Relaxed point defects in Ir2SbAsS2 (R3)

Each is one defect in a periodic cell, named by the atoms that it adds and removes. Nearby atoms may have rearranged, and its site needn't be the most stable one. Unless it was free, the lattice is the bulk crystal's, which may come from another functional.

S in place of one Ir atom (As16Ir31S33Sb16, charge -2, atomic moments summing to 0.8 μB), loosely relaxed in r2SCAN+rVV10:
96
Lattice="-8.3826 -4.8397 6.8461 0 9.6794 6.8461 -8.3826 4.8397 -6.8461" pbc="T T T"
Ir -8.336 2.41 -3.377
Ir -10.514 6.014 -3.374
Ir -6.291 6.105 -3.377
S -8.381 4.842 -2.945
As -10.487 2.396 -2.131
As -5.196 4.257 -2.144
As -9.461 7.889 -2.127
S -7.204 1.714 -1.376
S -11.668 5.378 -1.355
S -6.27 7.426 -1.361
Sb -8.375 4.842 -0.49
Ir -6.233 3.478 -0.07
Ir -12.491 0.101 -0.027
Ir -4.105 0.095 -0.026
Ir -14.625 3.502 -0.014
Ir -10.616 3.673 -0.034
Ir -2.214 3.655 -0.032
Ir -8.282 7.37 -0.039
Ir -10.45 10.777 -0.042
Ir -6.421 10.921 -0.019
S -4.181 2.413 0.546
S -12.569 2.423 0.564
S -8.393 9.687 0.562
Sb -14.662 -0.057 1.286
Sb -6.292 -0.064 1.271
Sb -9.353 1.888 1.306
Sb -0.998 1.851 1.29
Sb -13.665 5.472 1.289
Sb -5.34 5.458 1.306
Sb -10.448 7.187 1.332
Sb -5.195 9.106 1.286
Sb -9.492 12.728 1.285
S -7.223 2.863 2.013
S -11.505 -0.612 2.123
S -3.118 -0.605 2.129
S -15.733 2.998 2.136
S -10.59 4.843 2.097
S -2.096 4.858 2.119
S -7.289 6.757 2.082
S -11.561 10.304 2.101
S -6.302 12.126 2.133
As -12.573 2.423 2.964
As -4.18 2.401 2.955
As -8.392 9.692 2.968
Ir -8.34 -2.438 3.485
Ir -10.526 1.157 3.482
Ir -6.267 1.213 3.467
Ir -12.559 4.83 3.475
Ir -4.119 4.791 3.477
Ir -14.71 8.442 3.488
Ir -6.32 8.458 3.463
Ir -2.108 8.516 3.487
Ir -10.518 8.601 3.497
S -8.374 -0.008 3.884
S -12.589 7.277 3.888
S -4.201 7.261 3.876
S -8.274 4.66 4.016
As -10.493 -2.462 4.712
As -5.187 -0.595 4.732
As -14.683 4.801 4.726
As -9.537 6.748 4.739
As -1.002 6.666 4.714
As -13.656 10.322 4.716
As -5.28 10.309 4.716
As -9.499 2.915 4.823
As -6.158 4.799 4.81
S -7.195 -3.119 5.489
S -11.685 0.516 5.485
S -6.257 2.563 5.5
S -2.989 4.133 5.487
S -11.41 4.155 5.502
S -15.874 7.788 5.489
S -7.531 7.766 5.468
S -2.086 9.843 5.489
S -10.481 9.88 5.489
Sb -8.373 -0.019 6.334
Sb -12.582 7.266 6.338
Sb -4.201 7.263 6.328
Ir -12.579 2.409 6.693
Ir -4.167 2.418 6.702
Ir -8.404 9.687 6.685
Ir -8.29 2.477 6.87
Ir -10.462 5.944 6.867
Ir -6.404 6.069 6.854
S -8.391 4.834 7.401
Sb -5.18 4.266 8.15
Sb -9.487 7.898 8.141
Sb -10.485 2.353 8.151
S -7.296 1.814 8.994
S -11.55 5.403 9
S -6.315 7.286 8.993
As -8.388 4.839 9.801
Ir -8.382 -0.004 10.235
Ir -12.579 7.258 10.235
Ir -4.197 7.273 10.234
Ir -8.385 4.84 13.536

S in place of one Sb atom (As16Ir32S33Sb15, charge +1), loosely relaxed in r2SCAN+rVV10:
96
Lattice="-8.3826 -4.8397 6.8461 0 9.6794 6.8461 -8.3826 4.8397 -6.8461" pbc="T T T"
Ir -8.305 2.402 -3.376
Ir -10.526 6.008 -3.358
S -8.394 4.819 -2.966
As -10.5 2.369 -2.108
As -5.208 4.232 -2.121
As -9.476 7.89 -2.119
S -6.275 7.37 -1.419
S -7.201 1.708 -1.342
S -11.684 5.37 -1.344
Sb -8.389 4.828 -0.515
Ir -4.094 0.081 0.003
Ir -14.639 3.516 -0.011
Ir -6.257 3.499 -0.011
Ir -10.612 3.651 -0.013
Ir -2.222 3.651 -0.013
Ir -8.301 7.337 -0.028
Ir -10.443 10.767 -0.005
Ir -6.416 10.933 0.033
Ir -12.622 0.083 0.065
S -12.6 2.426 0.588
S -4.193 2.413 0.584
S -8.391 9.668 0.587
S -14.673 -0.063 1.304
Sb -6.292 -0.052 1.294
Sb -9.393 1.851 1.311
Sb -0.99 1.858 1.316
Sb -13.686 5.477 1.302
Sb -5.302 5.458 1.306
Sb -10.471 7.212 1.307
Sb -5.198 9.09 1.311
Sb -9.481 12.721 1.308
S -3.116 -0.612 2.149
S -15.73 3.003 2.125
S -7.356 2.999 2.141
S -10.498 4.867 2.142
S -2.112 4.868 2.145
S -7.314 6.643 2.141
S -6.302 12.193 2.112
S -11.531 -0.615 2.167
S -11.551 10.257 2.153
As -12.575 2.418 2.952
As -4.198 2.421 2.975
As -8.389 9.665 2.981
Ir -14.683 1.205 3.384
Ir -8.39 4.834 3.409
Ir -4.23 12.095 3.394
Ir -8.351 -2.445 3.495
Ir -10.533 1.167 3.492
Ir -6.305 1.266 3.488
Ir -12.535 4.821 3.49
Ir -4.141 4.821 3.495
Ir -14.713 8.431 3.498
Ir -6.337 8.418 3.496
Ir -10.51 8.519 3.512
Ir -2.093 8.52 3.511
S -8.393 -0.002 3.899
S -12.585 7.255 3.909
S -4.194 7.253 3.909
As -10.49 -2.474 4.741
As -5.203 -0.579 4.734
As -9.477 3.052 4.731
As -14.681 4.786 4.731
As -6.3 4.801 4.733
As -9.398 6.663 4.738
As -1.002 6.669 4.745
As -13.688 10.32 4.74
As -5.284 10.296 4.738
S -7.187 -3.106 5.51
S -11.686 0.516 5.499
S -6.285 2.592 5.505
S -11.395 4.133 5.499
S -3.005 4.142 5.506
S -15.846 7.772 5.515
S -7.505 7.782 5.507
S -10.563 9.838 5.553
S -2.014 9.833 5.561
Sb -8.388 0.006 6.34
Sb -4.2 7.249 6.348
Sb -12.585 7.25 6.357
Ir -12.59 2.401 6.684
Ir -4.193 2.425 6.703
Ir -8.415 9.673 6.708
Ir -8.312 2.516 6.84
Ir -10.454 5.923 6.844
Ir -6.428 6.078 6.844
Ir -16.655 9.681 6.778
S -8.396 4.838 7.428
Sb -10.489 2.371 8.153
Sb -5.201 4.273 8.152
Sb -9.509 7.884 8.159
S -7.314 1.818 8.992
S -11.547 5.406 8.997
S -6.313 7.29 8.995
As -8.381 4.834 9.823
Ir -8.383 0.001 10.262
Ir -4.198 7.261 10.262

S in place of one Sb atom (As16Ir32S33Sb15, charge -1), loosely relaxed in r2SCAN+rVV10:
96
Lattice="-8.3826 -4.8397 6.8461 0 9.6794 6.8461 -8.3826 4.8397 -6.8461" pbc="T T T"
Ir -10.518 6.014 -3.36
S -8.369 4.813 -2.993
As -5.222 4.218 -2.155
As -10.499 2.371 -2.111
As -9.463 7.89 -2.124
S -6.279 7.367 -1.414
S -7.202 1.689 -1.338
S -11.678 5.371 -1.347
Sb -8.385 4.819 -0.542
Ir -12.572 0.109 0.025
Ir -4.096 0.074 0.006
Ir -14.638 3.538 -0.022
Ir -6.259 3.491 -0.023
Ir -10.609 3.661 -0.015
Ir -2.225 3.656 -0.009
Ir -8.306 7.326 -0.027
Ir -10.43 10.765 0.005
Ir -6.424 10.876 0.007
S -12.592 2.45 0.565
S -4.191 2.407 0.576
S -8.387 9.649 0.59
S -14.661 0.24 1.195
Sb -6.29 -0.059 1.296
Sb -9.404 1.849 1.303
Sb -0.983 1.867 1.313
Sb -5.304 5.45 1.295
Sb -13.678 5.48 1.306
Sb -10.474 7.206 1.308
Sb -5.212 9.082 1.318
Sb -9.426 12.717 1.316
S -3.088 -0.618 2.145
S -15.724 3.029 2.129
S -7.361 2.995 2.138
S -10.496 4.869 2.145
S -2.119 4.87 2.146
S -7.316 6.63 2.141
S -11.562 -0.609 2.155
S -11.543 10.253 2.159
S -6.312 12.028 2.183
As -12.583 2.425 2.948
As -4.193 2.413 2.969
As -8.386 9.645 2.994
Ir -14.679 1.233 3.411
Ir -8.395 4.832 3.411
Ir -4.206 12.055 3.422
Ir -8.345 -2.434 3.494
Ir -10.539 1.175 3.488
Ir -6.304 1.264 3.486
Ir -12.532 4.824 3.493
Ir -4.149 4.815 3.49
Ir -14.714 8.442 3.502
Ir -6.336 8.391 3.508
Ir -10.508 8.505 3.512
Ir -2.091 8.515 3.514
Ir -8.34 12.023 3.507
S -8.398 0.002 3.896
S -4.189 7.242 3.915
S -12.594 7.258 3.936
As -10.491 -2.47 4.738
As -5.201 -0.581 4.725
As -9.486 3.053 4.735
As -14.684 4.788 4.728
As -6.304 4.797 4.733
As -9.406 6.658 4.749
As -13.683 10.334 4.741
As -5.278 10.279 4.738
As -0.983 6.675 4.757
S -7.201 -3.084 5.503
S -11.7 0.507 5.486
S -6.288 2.589 5.506
S -11.406 4.136 5.506
S -3.001 4.144 5.502
S -15.84 7.794 5.54
S -7.506 7.771 5.52
S -10.552 9.833 5.549
S -2.022 9.83 5.558
Sb -8.395 0.008 6.342
Sb -4.185 7.246 6.357
Sb -12.622 7.267 6.397
Ir -12.588 2.398 6.688
Ir -4.192 2.426 6.699
Ir -8.413 9.666 6.717
Ir -8.317 2.516 6.843
Ir -6.417 6.071 6.845
Ir -10.469 5.928 6.853
S -8.398 4.842 7.433
Sb -10.493 2.37 8.157
Sb -5.193 4.268 8.16
Sb -9.532 7.892 8.17
S -7.313 1.822 8.996
S -11.555 5.393 9.004
S -6.312 7.287 8.989
As -8.385 4.843 9.835
Ir -8.384 0.006 10.253
Ir -4.196 7.262 10.253
Ir -8.318 4.865 13.596

S in place of one As atom (As15Ir32S33Sb16, charge +1), loosely relaxed in r2SCAN+rVV10:
96
Lattice="-8.3826 -4.8397 6.8461 0 9.6794 6.8461 -8.3826 4.8397 -6.8461" pbc="T T T"
Ir -12.544 2.432 -3.423
Ir -10.52 6.034 -3.367
Ir -6.295 6.113 -3.365
Ir -8.368 2.415 -3.347
S -8.392 4.861 -2.955
S -10.489 2.387 -2.119
As -5.196 4.264 -2.117
As -9.47 7.911 -2.122
S -11.679 5.381 -1.365
S -6.276 7.446 -1.356
S -7.195 1.731 -1.34
Sb -8.375 4.857 -0.518
Ir -10.597 3.641 -0.062
Ir -12.465 0.099 -0.034
Ir -4.11 0.103 -0.018
Ir -14.634 3.516 -0.019
Ir -6.252 3.52 -0.013
Ir -2.225 3.676 -0.017
Ir -8.297 7.366 -0.017
Ir -10.438 10.775 -0.015
Ir -6.419 10.929 -0.006
S -12.584 2.417 0.564
S -4.194 2.432 0.569
S -8.384 9.687 0.57
Sb -14.661 -0.044 1.293
Sb -6.287 -0.041 1.292
Sb -9.38 1.855 1.302
Sb -0.998 1.869 1.293
Sb -13.682 5.48 1.292
Sb -5.293 5.483 1.294
Sb -10.473 7.216 1.293
Sb -5.191 9.119 1.298
Sb -9.492 12.745 1.288
S -11.497 -0.6 2.139
S -3.109 -0.584 2.137
S -15.73 3.013 2.136
S -7.347 3.01 2.135
S -10.491 4.849 2.088
S -2.112 4.88 2.139
S -7.307 6.664 2.134
S -11.527 10.261 2.137
S -6.347 12.133 2.162
As -12.574 2.428 2.963
As -4.192 2.436 2.961
As -8.377 9.683 2.966
Ir -12.585 -2.409 3.407
Ir -8.384 4.843 3.39
Ir -8.323 -2.428 3.485
Ir -10.523 1.186 3.482
Ir -6.298 1.278 3.48
Ir -12.522 4.826 3.469
Ir -4.146 4.836 3.482
Ir -14.706 8.44 3.48
Ir -6.325 8.443 3.486
Ir -10.481 8.543 3.502
Ir -2.104 8.535 3.484
S -8.382 0.012 3.894
S -12.572 7.265 3.893
S -4.19 7.271 3.893
As -10.487 -2.445 4.723
As -5.198 -0.567 4.73
As -9.467 3.064 4.725
As -14.675 4.816 4.722
As -6.298 4.816 4.725
As -9.387 6.669 4.733
As -1.004 6.684 4.725
As -13.663 10.316 4.727
As -5.278 10.323 4.726
S -7.196 -3.107 5.496
S -11.679 0.542 5.493
S -6.278 2.606 5.494
S -11.386 4.145 5.486
S -3.005 4.155 5.492
S -15.869 7.797 5.494
S -7.486 7.792 5.494
S -10.47 9.853 5.497
S -2.088 9.865 5.493
Sb -8.385 0.012 6.336
Sb -12.569 7.254 6.338
Sb -4.186 7.268 6.334
Ir -12.575 2.431 6.69
Ir -4.191 2.429 6.69
Ir -8.41 9.691 6.674
Ir -8.296 2.523 6.83
Ir -10.439 5.919 6.835
Ir -6.403 6.091 6.838
S -8.375 4.847 7.424
Sb -10.473 2.378 8.14
Sb -5.186 4.28 8.142
Sb -9.487 7.886 8.143
S -7.308 1.826 8.982
S -11.544 5.428 8.989
S -6.26 7.302 9.019
As -8.378 4.848 9.814
Ir -8.383 0.014 10.247
Ir -8.38 4.853 13.536

S in place of one As atom (As15Ir32S33Sb16, charge -1), loosely relaxed in r2SCAN+rVV10:
96
Lattice="-8.3826 -4.8397 6.8461 0 9.6794 6.8461 -8.3826 4.8397 -6.8461" pbc="T T T"
Ir -8.341 2.398 -3.365
Ir -6.295 6.12 -3.362
S -8.375 4.877 -2.977
S -10.491 2.769 -2.256
As -5.208 4.262 -2.121
As -9.465 7.907 -2.122
S -7.224 1.725 -1.354
S -11.67 5.41 -1.352
S -6.275 7.445 -1.352
Sb -8.379 4.852 -0.527
Ir -12.492 0.076 -0.01
Ir -4.107 0.107 -0.023
Ir -14.629 3.514 -0.021
Ir -6.255 3.513 -0.017
Ir -10.594 3.674 -0.013
Ir -2.22 3.667 -0.021
Ir -8.296 7.359 -0.02
Ir -10.438 10.777 -0.011
Ir -6.414 10.925 -0.008
S -12.557 2.42 0.547
S -4.193 2.428 0.565
S -8.388 9.684 0.582
Sb -14.669 -0.042 1.296
Sb -6.28 -0.04 1.298
Sb -9.392 1.839 1.266
Sb -0.999 1.859 1.29
Sb -13.671 5.476 1.286
Sb -5.299 5.474 1.293
Sb -10.474 7.221 1.293
Sb -5.198 9.114 1.3
Sb -9.496 12.747 1.301
S -11.498 -0.611 2.135
S -3.126 -0.563 2.125
S -15.727 3.011 2.138
S -7.36 3.001 2.128
S -10.488 4.86 2.106
S -2.109 4.872 2.138
S -7.312 6.655 2.135
S -11.523 10.281 2.174
S -6.331 12.133 2.154
As -12.569 2.422 2.946
As -4.195 2.435 2.968
As -8.401 9.682 2.987
Ir -4.198 -2.411 3.415
Ir -8.386 4.84 3.401
Ir -8.325 -2.434 3.482
Ir -10.518 1.176 3.471
Ir -2.14 1.208 3.477
Ir -6.299 1.278 3.488
Ir -12.52 4.823 3.468
Ir -4.145 4.835 3.483
Ir -14.702 8.443 3.487
Ir -6.337 8.441 3.487
Ir -10.486 8.499 3.499
Ir -2.106 8.532 3.485
S -8.38 0.003 3.891
S -12.572 7.255 3.9
S -4.194 7.269 3.897
As -10.485 -2.452 4.716
As -5.19 -0.566 4.73
As -9.469 3.053 4.718
As -14.669 4.811 4.726
As -6.297 4.811 4.727
As -9.393 6.664 4.736
As -1.004 6.682 4.73
As -13.636 10.318 4.734
As -5.296 10.323 4.73
S -7.184 -3.115 5.495
S -11.678 0.534 5.49
S -6.283 2.607 5.498
S -11.388 4.139 5.484
S -3.007 4.157 5.497
S -15.866 7.792 5.499
S -7.485 7.78 5.5
S -10.468 9.763 5.525
S -2.089 9.863 5.49
Sb -8.379 0.004 6.334
Sb -12.564 7.254 6.343
Sb -4.185 7.271 6.345
Ir -12.575 2.426 6.692
Ir -4.196 2.438 6.689
Ir -8.378 9.656 6.701
Ir -8.301 2.516 6.829
Ir -10.44 5.904 6.84
Ir -6.4 6.084 6.84
S -8.371 4.839 7.425
Sb -10.474 2.372 8.144
Sb -9.486 7.879 8.137
Sb -5.167 4.286 8.158
S -7.302 1.822 8.982
S -11.549 5.424 8.991
S -6.27 7.297 9.006
As -8.376 4.844 9.818
Ir -8.379 0.012 10.251
Ir -12.588 7.267 10.256
Ir -8.387 4.846 13.534
